Relaxed structures from a DFT study of an O vacancy near the interface of Si4O5N2 on Si(001)

They can include metastable forms and reference structures, such as a clean host or a free molecule. Learned potentials proposed many of the starting structures, and made any amorphous part.

A periodic cell (H12N44O107Si308, charge +1, net moment 1 μB), relaxed in HSE06:
471
Lattice="11.5491 11.5491 0 -11.5491 11.5491 0 -0.5436 -0.5228 28.8671" pbc="T T T"
O -0.633 7.289 0.16
O -0.639 18.848 0.172
O -11.16 11.349 0.329
O -8.248 11.315 0.349
O 0.387 11.355 0.345
O 3.298 11.317 0.353
Si 10.298 11.421 0.519
Si -2.245 3.832 0.573
O 5.146 6.032 0.612
Si -6.607 11.248 0.635
Si 4.939 11.249 0.639
Si -1.253 11.401 0.552
Si -2.257 15.382 0.587
O 5.152 17.577 0.619
Si 2.197 3.564 0.659
Si -6.974 7.536 0.68
Si 4.57 7.541 0.676
Si 2.216 15.121 0.707
Si -6.368 14.841 0.827
Si 5.192 14.839 0.842
Si -2.073 7.444 1
Si 2.272 7.583 1.044
Si -2.08 18.998 1.009
Si 2.277 19.13 1.049
Si -9.707 11.349 1.139
Si 1.843 11.352 1.149
Si -1.985 13.334 1.837
Si 9.566 13.337 1.829
O -5.988 8.074 1.859
O 5.562 8.076 1.851
Si 1.796 5.52 2.042
Si -1.992 9.563 1.993
Si 9.551 9.578 1.974
Si -6.084 16.786 2.049
Si -6.066 13.011 2.134
Si 5.486 13.007 2.145
Si 5.471 16.787 2.059
Si 1.805 17.077 2.068
Si -2.167 5.513 2.228
Si -9.707 13.378 2.239
Si -2.173 17.065 2.237
Si -6.013 9.663 2.301
Si 5.534 9.663 2.301
Si 1.85 13.374 2.263
Si 1.815 9.42 2.401
Si 1.815 20.97 2.397
Si -3.969 13.267 3.27
Si 7.585 13.265 3.271
Si -0.19 1.856 3.42
Si -4.151 5.598 3.426
Si -0.148 5.552 3.435
Si -3.934 9.645 3.405
Si 7.616 9.649 3.4
Si -0.191 13.404 3.428
Si -4.161 17.15 3.427
Si -0.151 17.103 3.443
Si 3.648 5.557 3.518
Si -0.208 9.444 3.538
Si 3.658 17.111 3.534
Si -0.214 20.999 3.526
Si -7.849 13.27 3.635
Si -7.86 9.563 3.75
Si 3.708 13.265 3.651
Si 3.691 9.56 3.752
Si -4.05 7.603 4.713
Si 7.497 7.606 4.712
Si -4.054 15.193 4.74
Si 7.499 15.191 4.74
Si -0.191 7.486 4.824
Si -0.183 11.442 4.794
Si 11.363 11.444 4.787
Si -3.967 11.48 4.824
Si 7.584 11.479 4.826
Si -0.197 19.042 4.821
Si -0.172 3.698 4.866
Si 3.7 7.508 4.882
Si -7.849 15.229 4.92
Si -0.174 15.246 4.87
Si 3.704 15.228 4.929
Si 3.7 19.063 4.888
Si -7.907 11.446 5.056
Si 3.648 11.439 5.066
Si -2.142 7.522 6.141
Si -2.145 19.076 6.141
Si -2.134 3.69 6.166
Si 1.747 3.676 6.236
Si -5.906 7.55 6.191
Si 1.738 7.525 6.191
Si 5.641 7.551 6.19
Si -5.892 11.422 6.222
Si -2.072 11.437 6.195
Si 5.663 11.417 6.23
Si 9.478 11.437 6.196
Si -5.906 15.216 6.219
Si -2.139 15.243 6.167
Si 1.746 15.223 6.238
Si 5.649 15.212 6.222
Si 1.733 19.077 6.189
Si -9.883 11.43 6.253
Si 1.67 11.426 6.259
Si -2.129 5.619 7.54
Si -5.932 9.477 7.55
Si -2.102 9.47 7.506
Si 1.716 9.465 7.536
Si 9.444 9.473 7.512
Si -2.133 17.173 7.541
Si 1.705 21.018 7.531
Si 1.719 1.775 7.609
Si 1.748 5.62 7.576
Si 5.622 9.474 7.558
Si -5.927 13.311 7.592
Si -2.096 13.335 7.57
Si 1.727 13.321 7.612
Si 5.63 13.308 7.598
Si 9.454 13.334 7.574
Si -5.902 17.171 7.553
Si 1.74 17.168 7.572
Si 5.648 17.167 7.551
Si -4.016 5.617 8.943
Si -0.191 5.62 8.918
Si 3.697 5.629 8.912
Si -7.905 9.489 8.859
Si -4.009 9.482 8.899
Si -0.186 9.474 8.894
Si 3.655 9.486 8.872
Si 7.541 9.483 8.914
Si -7.876 13.297 8.912
Si -4.015 13.304 8.936
Si 3.681 13.291 8.918
Si 7.538 13.298 8.946
Si -4.018 17.177 8.947
Si -0.197 17.177 8.919
Si 3.692 17.166 8.902
Si -0.192 21.029 8.901
Si -0.186 1.771 8.957
Si -0.184 13.323 8.951
Si -7.907 7.58 10.227
Si -7.871 15.222 10.248
Si -0.178 -0.168 10.31
Si -4.026 3.673 10.273
Si -0.172 3.689 10.289
Si -4.02 7.572 10.263
Si -0.164 7.575 10.259
Si 3.667 7.588 10.256
Si 7.531 7.576 10.283
Si -7.904 11.375 10.268
Si -4.029 11.382 10.303
Si -0.165 11.378 10.295
Si 3.669 11.372 10.282
Si 7.527 11.381 10.324
Si -4.03 15.227 10.265
Si -0.171 15.24 10.282
Si 3.686 15.216 10.251
Si -0.178 19.13 10.266
Si -2.108 3.634 11.607
Si 1.772 3.653 11.629
Si 1.751 7.546 11.649
Si -5.984 7.628 11.565
Si -2.082 7.585 11.599
Si 5.586 7.653 11.617
Si -5.995 11.383 11.631
Si -2.089 11.385 11.649
Si -5.958 15.236 11.607
Si -2.11 15.198 11.597
Si 1.773 15.207 11.621
Si 5.597 15.217 11.619
Si 1.743 19.102 11.642
Si -2.086 19.15 11.625
Si -9.791 11.373 11.683
Si 1.769 11.37 11.674
Si 5.57 11.379 11.666
Si 9.457 11.386 11.684
Si -2.056 5.604 12.826
Si -6.013 5.679 12.824
Si 5.548 5.681 12.846
Si -2.057 17.157 12.835
Si 1.763 17.132 12.95
Si -2.104 1.756 13.05
Si 1.77 5.577 12.961
Si -5.994 9.493 13.039
Si -2.1 9.48 13.026
Si -6.011 13.307 12.978
Si -2.1 13.301 13.013
Si 1.759 13.3 13.036
Si 5.568 13.299 13.017
Si 1.742 1.753 13.053
Si -9.762 9.452 13.071
Si 1.822 9.456 13.067
Si 5.617 9.517 13.12
Si 9.444 9.484 13.075
Si -4.031 5.745 14.005
Si -4.019 17.3 14.034
Si -0.202 5.433 14.236
Si -0.2 16.987 14.239
Si 3.71 5.662 14.309
Si -4.078 13.283 14.301
Si 3.701 17.217 14.291
Si -0.187 1.711 14.435
Si -0.155 9.385 14.355
Si -4.044 9.527 14.382
Si -0.182 13.286 14.397
Si 7.487 13.266 14.379
Si -7.88 13.364 14.426
Si 3.672 13.359 14.429
Si -0.161 20.958 14.399
Si -7.853 9.448 14.511
Si 3.715 9.453 14.54
Si 7.558 9.606 14.522
Si -4.204 3.854 15.279
Si -4.181 15.383 15.285
Si -0.108 7.354 15.52
Si -4.031 7.51 15.546
Si -0.124 18.9 15.534
Si -4.009 19.065 15.585
Si -0.142 11.325 15.738
Si 3.621 15.358 15.73
Si -0.256 3.621 15.828
Si 3.631 3.802 15.75
Si -11.751 11.312 15.797
Si -7.856 11.445 15.797
Si 3.712 11.456 15.822
Si -0.23 15.164 15.825
Si -7.81 7.463 15.853
Si 3.755 7.455 15.876
Si -4.129 11.444 15.851
Si 7.613 11.527 16.053
Si -2.468 3.883 16.747
Si -2.066 7.092 16.732
Si -2.435 15.359 16.749
Si -5.883 15.96 16.791
Si 5.632 15.99 16.781
Si -2.061 18.585 16.779
Si -5.769 6.791 16.928
Si 1.703 6.884 16.93
Si 1.698 18.429 16.921
Si 5.802 6.767 16.954
Si -2.101 11.167 17.016
Si -9.828 11.742 17.013
H -9.836 13.242 16.993
H 1.661 13.257 16.994
Si 1.714 4.376 17.052
Si 1.725 11.761 17.053
Si 1.732 15.93 17.059
Si -6.036 11.487 17.303
Si 5.571 11.522 17.311
N -2.25 5.46 17.406
N -2.247 16.928 17.434
Si 9.673 11.5 17.472
O -3.138 14.163 17.746
O -3.234 2.781 17.77
O 1.394 7.857 18.227
O -6.203 10.092 18.195
O 5.356 10.127 18.204
O 1.404 19.386 18.228
O -5.391 15.445 18.308
O 6.047 15.503 18.327
N -1.807 7.7 18.36
O 9.478 10.208 18.431
O -2.108 10.335 18.388
N -5.862 12.863 18.41
N 5.661 12.904 18.425
N -1.793 19.155 18.41
O -1.309 1.099 18.531
O 1.985 3.714 18.535
O -5.244 6.991 18.474
O 6.307 6.954 18.507
O 2.024 15.271 18.546
Si -4.566 14.074 18.574
Si 6.915 14.157 18.596
Si -1.844 6.072 18.931
Si -1.848 17.537 18.965
Si -9.698 11.512 19.349
O -0.412 5.524 19.447
Si -2.192 8.995 19.374
Si 1.861 11.529 19.39
Si -2.157 20.473 19.41
O -0.413 16.993 19.484
O -8.125 8.676 19.581
O 3.422 8.695 19.569
Si -7.124 9.951 19.553
Si 4.437 9.962 19.554
N -7.977 11.465 19.585
N 3.574 11.473 19.61
Si 1.819 8.395 19.687
Si 1.816 19.933 19.686
Si -6.99 12.885 19.774
Si 4.569 12.888 19.799
N 1.051 1.497 19.936
Si -4.406 7.101 19.86
Si -4.401 18.61 19.895
Si -0.674 1.316 20.029
Si 1.925 3.051 20.016
N -3.764 8.718 19.976
N 7.808 8.665 20.018
N -10.348 10.004 20.04
N 1.116 13.087 20.016
Si 1.995 14.65 20.044
N -3.05 5.986 20.113
N 1.201 10.019 20.053
O -4.056 13.813 20.076
O 7.415 13.869 20.096
N -3.059 17.471 20.145
Si -0.604 13.027 20.181
N -8.06 14.08 20.552
N 3.541 14.111 20.582
O 1.361 7.134 20.683
O -1.196 9.111 20.687
O 1.351 18.677 20.684
O -1.155 20.574 20.733
Si 0.447 5.734 20.813
O -6.135 9.746 20.81
O 5.425 9.724 20.805
O 7.576 11.251 20.804
O -0.933 11.598 20.843
Si 0.45 17.276 20.834
O -1.386 2.489 20.894
O 1.318 4.318 20.942
H 6.142 6.841 20.936
H -5.404 6.889 20.91
O -3.963 11.249 20.872
O 10.622 11.538 20.902
O 1.373 15.893 20.972
Si -4.537 9.756 21.084
Si 7.028 9.752 21.071
O -1.297 14.133 21.137
Si -0.104 10.243 21.151
Si -4.473 12.746 21.242
Si 7.069 12.738 21.227
Si -0.087 21.741 21.171
N 5.391 12.708 21.345
N -6.154 12.75 21.311
Si -2.533 5.668 21.72
Si -2.536 17.224 21.759
N -0.799 5.902 22.023
N -0.796 17.43 22.048
H -8.601 12.059 22.064
H 2.925 12.098 22.078
Si -7.648 13.171 22.057
Si 3.915 13.178 22.084
O -2.902 4.166 22.178
Si -2.282 2.681 22.256
O -2.969 15.755 22.28
O 8.009 13.216 22.446
Si -2.331 14.285 22.401
O -3.574 13.245 22.484
O -3.478 6.685 22.552
O -4.245 9.245 22.598
O 7.311 9.295 22.608
O 0.505 10.417 22.649
O -3.444 18.297 22.558
O -10.997 10.365 22.66
Si -4.344 7.8 23.323
Si 7.224 7.847 23.332
O -5.931 7.425 23.373
O 5.64 7.453 23.377
O -1.383 2.463 23.57
O -7.58 13.593 23.628
H 1.217 4.714 23.741
Si -0.6 6.175 23.721
O 3.976 13.601 23.654
O -1.491 14.069 23.741
Si -0.591 17.731 23.739
H 1.233 16.275 23.761
O -0.761 7.754 24.086
O -0.744 19.314 24.088
Si -10.543 10.897 24.153
Si 0.982 10.916 24.153
N 0.844 5.464 24.305
O 3.231 8.102 24.337
H -4.48 15.964 24.341
N 0.848 17.015 24.331
H -4.477 4.367 24.358
O -1.923 5.545 24.438
O -8.33 8.085 24.35
O -9.045 11.511 24.35
O 2.479 11.534 24.355
O -1.916 17.118 24.461
O 0.037 0.554 24.6
O 0.002 12.113 24.602
Si -6.852 7.508 24.703
Si 4.708 7.525 24.698
Si -1.068 1.671 24.942
N -3.737 7.746 24.922
Si -7.963 12.599 24.904
Si 3.575 12.605 24.921
N -3.727 19.322 24.934
Si -1.081 13.218 25.04
N 0.873 9.498 25.102
N 0.88 21.049 25.129
N -4.442 4.951 25.18
N -4.44 16.524 25.179
Si -3.173 6.09 25.317
Si -3.173 17.664 25.328
O -6.944 6.025 25.386
O 4.609 6.041 25.379
Si -0.644 8.762 25.357
O -6.647 11.81 25.421
O 4.887 11.808 25.434
Si -0.641 20.32 25.363
Si 2.191 8.51 25.533
O -1.769 9.91 25.475
O 9.784 9.92 25.466
Si -9.359 8.504 25.553
O 9.208 12.473 25.607
O -2.331 12.462 25.723
N -6.185 8.616 25.836
N 5.366 8.629 25.841
O -0.543 2.775 25.985
Si 1.341 5.553 25.958
Si -4.506 8.829 26.043
N -4.289 10.55 26.043
N 7.262 10.566 26.046
Si 1.339 17.102 25.985
Si 7.046 8.846 26.057
O -8.503 13.524 26.114
O 3.035 13.523 26.136
O -0.49 14.296 26.066
Si -5.813 5.147 26.182
O 1.798 7.083 26.194
Si -5.813 16.71 26.178
O 1.799 18.63 26.224
Si -2.661 10.992 26.307
Si 8.893 11.027 26.265
O 2.474 4.48 26.387
O 2.468 16.027 26.418
O -0.647 7.917 26.728
O -8.598 9.373 26.667
O 2.943 9.38 26.654
Si -5.637 11.465 26.661
Si 5.909 11.469 26.666
O -0.656 19.471 26.732
N -6.45 15.239 26.802
N 5.094 15.232 26.815
N -2.672 6.171 26.935
N -2.68 17.732 26.949
N 0 5.254 27.003
Si 3.401 14.849 27.033
Si -8.145 14.852 27.01
N -0.004 16.81 27.027
Si -7.107 9.097 27.191
Si 4.433 9.105 27.188
O -5.094 12.849 27.304
O 6.456 12.851 27.309
Si -0.401 3.616 27.351
O -5.245 6.03 27.43
Si -1.085 6.515 27.424
Si -0.391 15.178 27.404
O -5.252 17.59 27.432
Si -1.092 18.073 27.437
O -4.101 8.378 27.554
O 7.442 8.392 27.569
Si -3.914 6.798 27.946
N -6.464 10.537 27.891
N 5.08 10.541 27.895
O -2.354 10.95 27.898
O 9.22 11.03 27.856
Si -5.483 14.304 27.935
Si 6.069 14.304 27.944
Si -3.923 18.358 27.957
O 0.711 2.844 28.218
O -7.185 7.894 28.248
O 4.346 7.902 28.244
O -1.67 3.594 28.315
O 0.704 14.413 28.291
O -1.682 15.163 28.336
O -4.121 3.423 28.501
O -4.128 14.967 28.508
H 1.217 7.292 28.55
H 1.214 18.827 28.557
N -8.366 14.547 28.724
N 3.189 14.544 28.748

A periodic cell (H12N44O107Si308), relaxed in HSE06:
471
Lattice="11.5491 11.5491 0 -11.5491 11.5491 0 -0.5436 -0.5228 28.8671" pbc="T T T"
O -0.636 7.282 0.16
O -0.635 18.825 0.159
O -8.249 11.319 0.349
O 3.3 11.317 0.345
O -11.16 11.353 0.332
O 0.39 11.351 0.325
Si -1.251 11.422 0.513
Si 10.297 11.415 0.526
Si -2.25 3.828 0.574
O 5.15 6.029 0.616
Si -6.608 11.248 0.635
Si 4.941 11.247 0.631
Si 2.186 15.11 0.65
Si -2.247 15.378 0.57
O 5.148 17.579 0.615
Si 2.194 3.564 0.666
Si -6.976 7.538 0.679
Si 4.574 7.538 0.677
Si -6.37 14.838 0.834
Si 5.175 14.839 0.828
Si -2.075 7.445 1
Si 2.275 7.583 1.042
Si -2.074 18.992 0.998
Si 2.273 19.133 1.042
Si 1.843 11.35 1.138
Si -9.706 11.351 1.142
Si -1.985 13.337 1.83
Si 9.564 13.336 1.833
O -5.995 8.074 1.862
O 5.556 8.075 1.859
Si 1.796 5.522 2.046
Si -1.994 9.576 1.969
Si 9.557 9.571 1.975
Si 1.793 17.069 2.038
Si -6.067 13.009 2.141
Si 5.481 13.01 2.136
Si -6.083 16.785 2.055
Si 5.464 16.784 2.052
Si -2.168 5.513 2.228
Si -9.707 13.379 2.246
Si 1.84 13.38 2.238
Si -2.168 17.061 2.225
Si -6.015 9.664 2.303
Si 5.534 9.665 2.3
Si 1.816 9.422 2.396
Si 1.816 20.971 2.398
Si -3.968 13.269 3.271
Si 7.579 13.269 3.27
Si -0.191 1.86 3.426
Si -4.156 5.599 3.424
Si -0.149 5.557 3.439
Si -3.93 9.65 3.398
Si 7.618 9.648 3.399
Si -0.191 13.408 3.423
Si -4.154 17.148 3.424
Si -0.149 17.105 3.436
Si 3.649 5.56 3.524
Si -0.212 9.454 3.526
Si 3.646 17.107 3.519
Si -0.21 21.001 3.53
Si -7.849 13.273 3.643
Si 3.698 13.274 3.637
Si -7.86 9.566 3.753
Si 3.689 9.567 3.751
Si -4.049 7.606 4.711
Si 7.5 7.605 4.712
Si -4.051 15.196 4.745
Si 7.498 15.196 4.744
Si -0.194 7.496 4.822
Si -0.184 11.448 4.792
Si 11.365 11.448 4.794
Si -3.966 11.482 4.825
Si 7.582 11.482 4.824
Si -0.193 19.043 4.823
Si -0.17 3.703 4.872
Si 3.698 7.514 4.886
Si -7.848 15.234 4.929
Si 3.7 15.233 4.926
Si -0.17 15.252 4.869
Si 3.698 19.061 4.884
Si -7.906 11.448 5.063
Si 3.641 11.45 5.059
Si -2.142 7.531 6.143
Si -2.142 19.079 6.143
Si -2.135 3.7 6.171
Si 1.748 3.684 6.247
Si 1.736 7.534 6.196
Si -5.907 7.555 6.191
Si 5.642 7.555 6.192
Si -5.889 11.427 6.228
Si -2.071 11.444 6.198
Si 5.658 11.427 6.227
Si 9.477 11.444 6.197
Si -5.903 15.222 6.227
Si -2.134 15.247 6.17
Si 1.748 15.232 6.245
Si 5.645 15.222 6.224
Si 1.736 19.082 6.195
Si -9.881 11.436 6.263
Si 1.668 11.435 6.261
Si -2.128 5.63 7.548
Si -2.102 9.479 7.514
Si 1.711 9.475 7.542
Si 9.446 9.479 7.513
Si -2.128 17.177 7.546
Si 1.712 21.025 7.542
Si 1.726 1.781 7.621
Si -5.898 5.628 7.56
Si 1.747 5.629 7.588
Si -5.928 9.482 7.557
Si 5.619 9.483 7.557
Si -5.92 13.316 7.601
Si -2.093 13.341 7.578
Si 1.724 13.33 7.619
Si 5.626 13.316 7.599
Si 9.455 13.342 7.577
Si -5.901 17.178 7.562
Si 1.748 17.178 7.586
Si -0.193 5.636 8.932
Si 3.698 5.637 8.928
Si -7.896 9.5 8.875
Si -4.007 9.493 8.914
Si -0.19 9.489 8.908
Si 3.651 9.497 8.876
Si 7.541 9.492 8.911
Si -7.866 13.304 8.927
Si -4.01 13.308 8.949
Si 3.68 13.303 8.926
Si 7.537 13.31 8.947
Si -0.193 17.183 8.93
Si 3.702 17.186 8.922
Si -0.19 21.038 8.905
Si -0.184 1.782 8.963
Si -4.012 5.635 8.955
Si -0.184 13.33 8.964
Si -4.013 17.18 8.952
Si -0.172 -0.159 10.314
Si -4.023 3.685 10.276
Si -0.171 3.699 10.296
Si -7.882 7.603 10.259
Si -4.012 7.589 10.287
Si -0.173 7.593 10.278
Si 3.658 7.603 10.267
Si 7.535 7.585 10.279
Si -7.883 11.384 10.29
Si -4.019 11.391 10.327
Si -0.173 11.39 10.318
Si 3.66 11.382 10.289
Si 7.527 11.391 10.321
Si -7.859 15.227 10.268
Si -4.023 15.232 10.278
Si -0.171 15.248 10.297
Si 3.687 15.228 10.263
Si -0.171 19.14 10.273
Si -2.108 3.65 11.616
Si 1.774 3.664 11.637
Si -2.082 7.619 11.637
Si -5.959 7.671 11.615
Si 5.589 7.66 11.609
Si -5.942 15.231 11.633
Si -2.108 15.196 11.618
Si 1.774 15.212 11.637
Si 5.603 15.238 11.625
Si -2.084 19.163 11.626
Si 1.741 7.573 11.668
Si -9.782 11.383 11.687
Si -5.976 11.391 11.669
Si -2.089 11.398 11.69
Si 1.764 11.381 11.692
Si 5.569 11.391 11.661
Si 9.459 11.399 11.682
Si 1.751 19.116 11.652
Si -2.062 5.62 12.837
Si -6.005 5.7 12.839
Si 5.547 5.693 12.844
Si -2.063 17.17 12.833
Si 1.759 5.593 12.963
Si -5.972 13.307 13.027
Si 5.57 13.313 13.011
Si 1.762 17.144 12.958
Si -2.101 1.767 13.053
Si 1.752 1.76 13.058
Si -9.742 9.467 13.079
Si -5.92 9.533 13.125
Si -2.095 9.504 13.092
Si 1.787 9.477 13.103
Si 5.621 9.524 13.105
Si 9.45 9.5 13.074
Si -2.101 13.316 13.06
Si 1.749 13.308 13.06
Si -4.029 5.782 14.03
Si -4.023 17.321 14.036
Si -0.211 5.451 14.246
Si -0.209 17.005 14.239
Si 3.702 5.671 14.3
Si 3.702 17.227 14.299
Si -0.179 1.717 14.436
Si -0.166 9.458 14.445
Si -4.054 13.264 14.398
Si -0.181 13.269 14.442
Si 7.485 13.281 14.377
Si -7.869 13.362 14.434
Si 3.681 13.365 14.427
Si -0.149 20.979 14.395
Si -7.831 9.463 14.525
Si 3.719 9.453 14.517
Si -3.978 9.642 14.539
Si 7.557 9.63 14.511
Si -4.219 3.869 15.276
Si -4.206 15.405 15.282
Si -0.123 7.374 15.531
Si -0.12 18.923 15.524
Si -4.011 7.547 15.581
Si 7.534 7.546 15.576
Si 3.614 3.808 15.739
Si 3.61 15.363 15.733
Si -0.267 3.623 15.827
Si -11.73 11.323 15.805
Si 3.75 11.444 15.794
Si -7.805 11.452 15.815
Si -0.26 15.181 15.817
Si -7.803 7.473 15.863
Si 3.745 7.466 15.862
Si -0.22 11.374 15.87
Si -3.883 11.55 16.108
Si 7.621 11.543 16.054
Si -2.488 3.863 16.745
Si -2.061 7.079 16.774
Si -2.472 15.416 16.751
Si -5.916 15.99 16.782
Si 5.62 16 16.784
Si -2.062 18.636 16.764
Si -5.758 6.8 16.941
Si 5.79 6.793 16.937
Si 1.696 6.868 16.912
Si 1.697 18.431 16.913
Si -9.796 11.74 17.016
Si 1.767 11.728 16.991
H -9.815 13.24 17.013
H 1.779 13.229 17.027
Si 1.701 15.93 17.043
Si 1.704 4.369 17.053
Si -5.958 11.513 17.312
Si 5.574 11.511 17.308
N -2.26 5.427 17.417
N -2.257 16.986 17.408
Si 9.679 11.517 17.47
Si -1.829 11.641 17.675
O -3.266 2.755 17.759
O -3.191 14.3 17.809
O 1.394 7.814 18.225
O -6.189 10.119 18.208
O 5.355 10.119 18.207
O 1.392 19.384 18.222
O -5.476 15.494 18.319
O 6.027 15.5 18.329
N -1.788 7.636 18.41
O 9.465 10.24 18.447
N -5.895 12.897 18.427
N 5.626 12.899 18.417
N -1.794 19.194 18.4
O -1.31 1.118 18.532
O 1.978 3.712 18.541
O -5.249 6.981 18.496
O 6.294 6.976 18.492
O -2.01 10.246 18.51
O 1.958 15.266 18.529
Si -4.63 14.14 18.6
Si 6.884 14.146 18.591
Si -1.853 6.012 18.95
Si -1.858 17.573 18.942
Si 1.829 11.475 19.318
Si -2.146 8.934 19.436
Si -9.705 11.499 19.353
Si -2.169 20.496 19.411
O -0.425 5.45 19.466
Si -7.121 9.946 19.549
Si 4.42 9.942 19.547
O -0.43 17.012 19.456
O -8.129 8.672 19.562
O 3.42 8.661 19.56
N 3.542 11.44 19.599
N -7.989 11.451 19.607
Si 1.816 8.357 19.678
Si 1.815 19.919 19.679
Si -7.01 12.874 19.788
Si 4.509 12.87 19.775
N 1.042 1.489 19.941
Si -4.405 7.073 19.879
Si -0.764 12.796 19.909
N 0.981 13.016 19.851
Si -4.412 18.623 19.876
Si -0.683 1.317 20.034
Si 1.919 3.04 20.019
N -3.741 8.675 20.015
N 7.795 8.678 20.009
N -10.357 9.988 20.042
N 1.187 9.972 20.029
Si 1.868 14.571 19.994
N -3.065 5.934 20.128
O -4.158 13.861 20.11
O 7.39 13.857 20.09
N -3.068 17.489 20.122
N 3.42 14.045 20.554
N -8.071 14.073 20.564
O 1.362 7.095 20.677
O 1.36 18.646 20.669
O -1.173 20.578 20.741
Si 0.442 5.703 20.818
O -1.156 8.987 20.774
O -6.136 9.707 20.806
O 5.402 9.711 20.808
O -3.999 11.247 20.822
O 7.536 11.25 20.835
O -1.452 13.975 20.818
Si 0.436 17.255 20.81
O -1.411 2.478 20.907
H 6.136 6.85 20.922
H -5.407 6.852 20.924
O -0.952 11.501 20.86
O 10.616 11.534 20.902
O 1.286 15.828 20.948
O 1.318 4.294 20.963
Si -4.536 9.742 21.072
Si 7.003 9.743 21.073
Si -0.092 10.172 21.165
Si -4.516 12.732 21.238
Si 7.021 12.743 21.227
Si -0.094 21.736 21.17
N -6.193 12.709 21.34
N 5.339 12.73 21.32
Si -2.537 5.651 21.734
Si -2.535 17.195 21.724
N -0.801 5.877 22.032
N -0.803 17.439 22.026
H 2.885 12.041 22.081
H -8.663 12.072 22.079
Si 3.845 13.148 22.057
Si -7.681 13.159 22.067
O -2.914 4.157 22.215
Si -2.29 14.19 22.218
O -2.881 15.687 22.183
Si -2.311 2.666 22.266
O 7.961 13.222 22.45
O -3.569 13.208 22.454
O -3.464 6.689 22.563
O 7.3 9.248 22.598
O -4.244 9.262 22.603
O -3.475 18.216 22.562
O -11.004 10.36 22.662
O 0.546 10.378 22.653
Si -4.332 7.812 23.321
Si 7.212 7.799 23.316
O -5.919 7.43 23.375
O 5.625 7.419 23.372
O -1.363 13.954 23.516
O -1.409 2.429 23.576
O -7.603 13.586 23.639
O 3.931 13.583 23.627
H 1.249 4.737 23.73
Si -0.599 6.165 23.723
H 1.245 16.284 23.726
Si -0.6 17.716 23.718
O -0.761 7.746 24.083
O -0.761 19.295 24.088
Si -10.545 10.884 24.154
Si 1.008 10.883 24.151
N 0.845 5.457 24.312
O -8.322 8.085 24.348
O 3.224 8.077 24.345
N 0.846 17.008 24.306
H -4.476 4.376 24.351
O -9.046 11.492 24.366
O 2.511 11.482 24.365
H -4.475 15.913 24.354
O -1.917 17.086 24.445
O -1.916 5.541 24.453
O 0.038 0.54 24.61
O 0.052 12.089 24.622
Si -6.843 7.512 24.701
Si 4.704 7.504 24.698
Si -1.071 1.654 24.948
N -3.73 7.752 24.924
Si -7.97 12.589 24.913
Si 3.58 12.587 24.906
Si -1.066 13.206 24.917
N -3.733 19.293 24.918
N 0.879 9.476 25.114
N 0.878 21.029 25.123
N -4.442 4.955 25.177
N -4.441 16.496 25.177
Si -3.172 6.094 25.317
Si -3.172 17.637 25.313
O -6.941 6.03 25.385
O 4.607 6.023 25.385
Si -0.644 8.753 25.354
O -6.645 11.811 25.425
O 4.908 11.815 25.417
Si -0.643 20.301 25.359
Si -9.357 8.492 25.548
Si 2.191 8.489 25.545
O -1.764 9.906 25.463
O 9.783 9.901 25.47
O -2.341 12.46 25.584
O 9.212 12.456 25.625
N -6.179 8.62 25.837
N 5.368 8.616 25.832
O -0.54 2.764 25.985
Si 1.338 5.539 25.964
Si -4.498 8.834 26.044
Si 7.048 8.829 26.038
N -4.282 10.556 26.041
N 7.265 10.551 26.039
O -0.56 14.325 25.958
Si 1.339 17.089 25.958
O -8.509 13.507 26.13
O 3.043 13.507 26.123
Si -5.812 5.147 26.178
O 1.801 7.065 26.215
Si -5.812 16.692 26.178
O 1.802 18.614 26.212
Si -2.652 11.02 26.255
Si 8.894 11.008 26.271
O 2.469 4.464 26.392
O 2.47 16.013 26.383
O -0.654 7.908 26.726
O -8.6 9.361 26.667
O 2.949 9.359 26.662
Si -5.632 11.465 26.662
Si 5.916 11.464 26.657
O -0.651 19.456 26.73
N -6.454 15.225 26.807
N 5.096 15.228 26.804
N -2.678 6.167 26.938
N -2.676 17.713 26.934
N -0.007 5.244 27.005
Si -8.149 14.839 27.016
Si 3.401 14.84 27.01
N -0.006 16.79 26.998
Si -7.105 9.097 27.189
Si 4.443 9.095 27.184
O -5.087 12.846 27.309
O 6.46 12.845 27.307
Si -0.41 15.15 27.334
Si -0.406 3.605 27.351
O -5.248 6.03 27.429
Si -1.09 6.507 27.424
O -5.247 17.576 27.428
Si -1.088 18.053 27.423
O -4.098 8.381 27.557
O 7.45 8.377 27.55
O -2.323 11.034 27.848
Si -3.917 6.799 27.947
N -6.464 10.537 27.891
N 5.083 10.537 27.885
O 9.215 11.008 27.864
Si -5.484 14.299 27.941
Si 6.064 14.298 27.938
Si -3.916 18.345 27.943
O 0.704 2.841 28.227
O -7.179 7.897 28.25
O 4.369 7.896 28.247
O 0.704 14.383 28.204
O -1.683 3.579 28.305
O -1.681 15.122 28.299
O -4.133 3.419 28.51
O -4.131 14.971 28.509
H 1.214 7.289 28.551
H 1.214 18.842 28.55
N -8.369 14.543 28.732
N 3.177 14.543 28.725
